Relaxed point defects in TiC2Be2 (P-3m1)

Each is one defect in a periodic cell, named by the atoms that it adds and removes. Nearby atoms may have rearranged, and its site needn't be the most stable one. Unless it was free, the lattice is the bulk crystal's, which may come from another functional.

One interstitial H atom (Be24C24HTi12), relaxed in r2SCAN with the lattice free:
61
Lattice="3.0581 -5.2998 10.1221 -3.0722 -5.2942 -10.1149 -0.0176 0.0103 -15.1724" pbc="T T T"
C -1.553 -6.166 -18.918
Be -1.555 -4.401 -18.359
Be -1.55 -6.166 -17.033
C -1.546 -4.405 -16.48
Ti -1.542 -7.937 -15.162
Ti -3.076 -5.292 -15.175
Ti -0.03 -5.284 -15.173
Ti -1.547 -2.654 -15.183
C -0.037 -8.81 -13.874
C -1.547 -6.171 -13.865
C -0.026 -3.524 -13.87
Be -0.017 -7.046 -13.309
Be -1.55 -4.411 -13.311
Be -0.042 -1.765 -13.325
Be -0.02 -8.818 -12.009
Be -1.544 -6.18 -11.985
Be -0.021 -3.53 -11.985
C -0.012 -7.063 -11.421
C -1.543 -4.416 -11.424
C -0.034 -1.77 -11.423
Ti -1.539 -7.948 -10.122
Ti -0.023 -5.287 -10.12
C -0.02 -8.824 -8.813
C -1.559 -6.178 -8.811
C 1.509 -6.178 -8.806
C -0.018 -3.52 -8.808
Be -1.58 -4.389 -8.315
Be -0.01 -1.743 -8.259
Be -0.021 -7.059 -8.249
Be 1.513 -4.417 -8.249
Be -0.019 -8.829 -6.92
Be -1.604 -6.292 -6.944
Be 1.509 -6.178 -6.916
Be 0.056 -3.422 -6.941
H -0.637 -4.936 -6.811
C -0.025 -7.066 -6.363
C -1.538 -4.414 -6.398
C 1.513 -4.404 -6.361
C -0.008 -1.741 -6.363
Ti 0.017 -5.314 -4.977
C -0.019 -8.83 -3.747
C 1.506 -6.175 -3.745
C -0.007 -3.532 -3.744
Be -0.017 -7.073 -3.179
Be 1.523 -4.407 -3.183
Be 0.002 -1.767 -3.189
Be -0.011 -8.831 -1.864
Be 1.512 -6.175 -1.859
Be 0 -3.528 -1.864
C -0.011 -7.063 -1.305
C 1.534 -4.412 -1.307
C -0.004 -1.767 -1.311
Ti 1.518 -7.937 -0.009
Ti 3.026 -5.309 0.028
Ti 0.003 -0.006 -0.022
C 1.525 -6.174 1.305
Be 1.519 -4.408 1.867
Be 1.522 -6.175 3.197
C 1.525 -4.415 3.752
Ti 1.53 -7.917 5.088
Ti 1.536 -2.664 5.065
